Relaxed structures: K0.5Ag0.5NbO3/BaTiO3 on AgNbO3(001)

Each layer is strained to the substrate's lattice, and an alloy is one ordered cell. In a superlattice, the layers' middles were held while the interfaces relaxed.

A superlattice of the two layers (Ag6Ba11K7Nb13O72Ti11), relaxed in r2SCAN:
120
Lattice="5.555 0 0 0 5.555 0 0 0 48.1788" pbc="T T T"
O 4.18 1.358 0.02
O 1.378 4.16 0.018
O 4.179 4.166 0.053
Ba 2.776 0.002 2.043
Ba 0 2.775 2.038
O 2.772 2.766 1.98
O 0.01 0.011 2.099
O 4.167 4.182 4.05
Ti 5.549 5.519 3.991
O 1.404 1.419 4.06
O 4.161 1.418 4.056
Ti 2.771 2.743 4.11
O 1.399 4.18 4.055
O 0.001 0.003 6.114
O 2.78 2.782 6.062
Ba 5.554 2.774 6.076
Ba 2.777 5.55 6.077
Ti 0 0 8.088
O 1.389 1.389 8.088
O 4.166 1.389 8.088
Ti 2.777 2.777 8.088
O 1.389 4.166 8.088
O 4.166 4.166 8.088
O 0 0 10.111
Ba 2.777 0 10.111
Ba 0 2.777 10.111
O 2.778 2.777 10.111
Ti 0 0 12.133
O 1.389 1.389 12.133
O 4.166 1.389 12.133
Ti 2.777 2.777 12.133
O 1.389 4.166 12.133
O 4.166 4.166 12.133
O 0 0 14.155
Ba 2.778 0 14.155
Ba 0 2.778 14.155
O 2.777 2.778 14.155
Ti 0 5.507 16.15
O 1.392 1.422 16.169
O 4.163 1.422 16.17
Ti 2.778 2.728 16.17
O 1.383 4.203 16.17
O 4.172 4.203 16.171
O 0.002 0.001 18.201
Ba 2.777 0.01 18.208
Ba 0.001 2.785 18.181
O 2.776 2.775 18.186
Ti 5.552 0.08 20.166
O 1.371 1.354 20.212
O 4.186 1.358 20.2
Ti 2.78 2.861 20.194
O 1.391 4.113 20.198
O 4.164 4.117 20.187
K 2.77 0.026 22.142
Ba 0.004 2.797 22.144
O 2.802 2.788 22.262
O 5.532 5.523 22.272
Nb 5.549 0.053 24.228
O 4.109 1.306 24.229
O 1.352 1.413 24.196
Nb 2.775 2.823 24.246
O 1.441 4.191 24.225
O 4.272 4.046 24.336
K 2.781 0.016 26.225
O 2.683 2.716 26.246
O 0.058 0.061 26.258
Ag 0.052 2.82 26.28
O 4.331 3.992 28.094
Nb 5.537 0.103 28.235
O 4.021 1.222 28.241
Nb 2.795 2.877 28.235
O 1.528 4.271 28.247
O 1.275 1.492 28.388
K 2.751 0.039 30.239
Ag 0.011 2.827 30.24
O 2.926 2.86 30.236
O 5.468 5.394 30.234
O 1.278 1.5 32.032
Nb 0 0 32.218
O 4.054 1.277 32.219
Nb 2.777 2.777 32.218
O 1.501 4.278 32.218
O 4.277 4.055 32.405
O 0.095 0.154 34.213
O 2.623 2.682 34.213
Ag 0.013 2.764 34.213
K 2.797 5.535 34.213
O 4.277 4.055 36.022
Nb 0 0 36.208
O 4.054 1.277 36.208
Nb 2.777 2.777 36.208
O 1.501 4.278 36.209
O 1.278 1.5 36.395
K 2.758 0.02 38.204
Ag 5.542 2.791 38.204
O 2.932 2.873 38.204
O 5.46 5.401 38.204
O 1.304 1.487 40.022
O 4.08 1.275 40.188
Nb 2.688 2.792 40.177
O 1.543 4.299 40.189
Nb 5.471 5.546 40.192
O 4.324 4.021 40.38
O 0.084 0.138 42.185
O 2.639 2.699 42.181
Ag 0.022 2.773 42.191
K 2.803 5.535 42.176
O 4.269 4.059 44.052
Nb 0.103 0.02 44.169
O 4 1.247 44.175
Nb 2.88 2.76 44.155
O 1.496 4.31 44.177
O 1.212 1.564 44.313
K 2.789 0.011 46.202
Ag 0.035 2.814 46.238
O 2.838 2.82 46.154
O 5.51 5.484 46.176
Ti 5.547 0.039 48.028
Nb 2.781 2.813 48.128
O 1.379 1.36 48.162
